Relaxed surfaces of HgSn4S8 (R-3m)

Miller indices refer to the conventional cell with roughly a = 7.5 Å, c = 19.4 Å. A slab's termination, or an adsorbate's site, needn't be the most stable one. Unless it was free, the lattice is the bulk crystal's, which may come from another functional.

A (0001) slab (2 Hg, 16 S and 8 Sn atoms), relaxed in r2SCAN with the first 9 atoms held:
26
Lattice="7.4784 0 0 -3.7392 6.4765 0 0 0 25.7154" pbc="T T F"
Sn 0 2.159 10.457
Sn 3.739 2.159 10.457
Sn -1.87 5.397 10.457
Sn 1.87 5.397 10.457
S 0 0 11.91
S -1.849 3.25 11.942
S 1.849 3.25 11.942
S 0 6.452 11.942
Hg 0 4.318 13.773
Hg 0 0 5.863
S 1.845 1.065 9.023
S 5.633 1.065 9.023
S 0 4.318 9.03
S 3.739 4.346 9.023
S 0 2.177 15.57
S 3.739 2.159 15.58
S -1.854 5.388 15.57
S 1.854 5.388 15.57
Sn 3.739 0.012 17.043
Sn 1.88 3.232 17.043
Sn 5.598 3.232 17.043
Sn 0 0 17.125
S 1.916 1.106 18.502
S 5.563 1.106 18.502
S 0 4.318 18.464
S 3.739 4.264 18.502

A (0001) slab (4 Hg, 32 S and 16 Sn atoms), relaxed in r2SCAN with the first 18 atoms held:
52
Lattice="7.4784 0 0 0 12.953 0 0 0 27.5465" pbc="T T F"
S 0 0 11.91
S 1.849 3.25 11.942
S 5.63 3.25 11.942
S 0 6.452 11.942
S 3.739 6.477 11.91
S 1.89 9.727 11.942
S 5.588 9.727 11.942
S 3.739 12.929 11.942
Hg 0 4.318 13.773
Hg 3.739 10.794 13.773
S 0 2.183 15.604
S 3.739 2.159 15.637
S 1.849 5.385 15.604
S 5.63 5.385 15.604
S 0 8.635 15.637
S 3.739 8.659 15.604
S 1.89 11.862 15.604
S 5.588 11.862 15.604
Hg 0 0.001 5.808
S 1.831 1.056 9.006
S 5.647 1.056 9.006
S 0 4.317 9.036
S 3.739 4.363 9.008
S 1.909 7.532 9.007
S 5.569 7.532 9.007
S 0 10.837 9.007
S 3.739 10.795 9.036
Sn 3.739 2.159 10.393
Sn 0 8.634 10.393
Sn 0 2.15 10.461
Sn 1.878 5.402 10.461
Sn 5.6 5.402 10.461
Sn 3.739 8.625 10.46
Sn 1.862 11.877 10.462
Sn 5.616 11.877 10.462
Sn 3.739 0.009 17.085
Sn 1.877 3.234 17.085
Sn 5.601 3.234 17.085
Sn 0 6.486 17.086
Sn 1.861 9.71 17.086
Sn 5.617 9.71 17.086
Sn 0 0 17.153
Sn 3.739 6.478 17.154
S 1.908 1.103 18.54
S 5.57 1.103 18.54
S 0 4.317 18.511
S 3.739 4.275 18.539
S 1.83 7.58 18.54
S 5.648 7.58 18.54
S 0 10.749 18.539
S 3.739 10.795 18.51
Hg 3.739 2.158 21.739
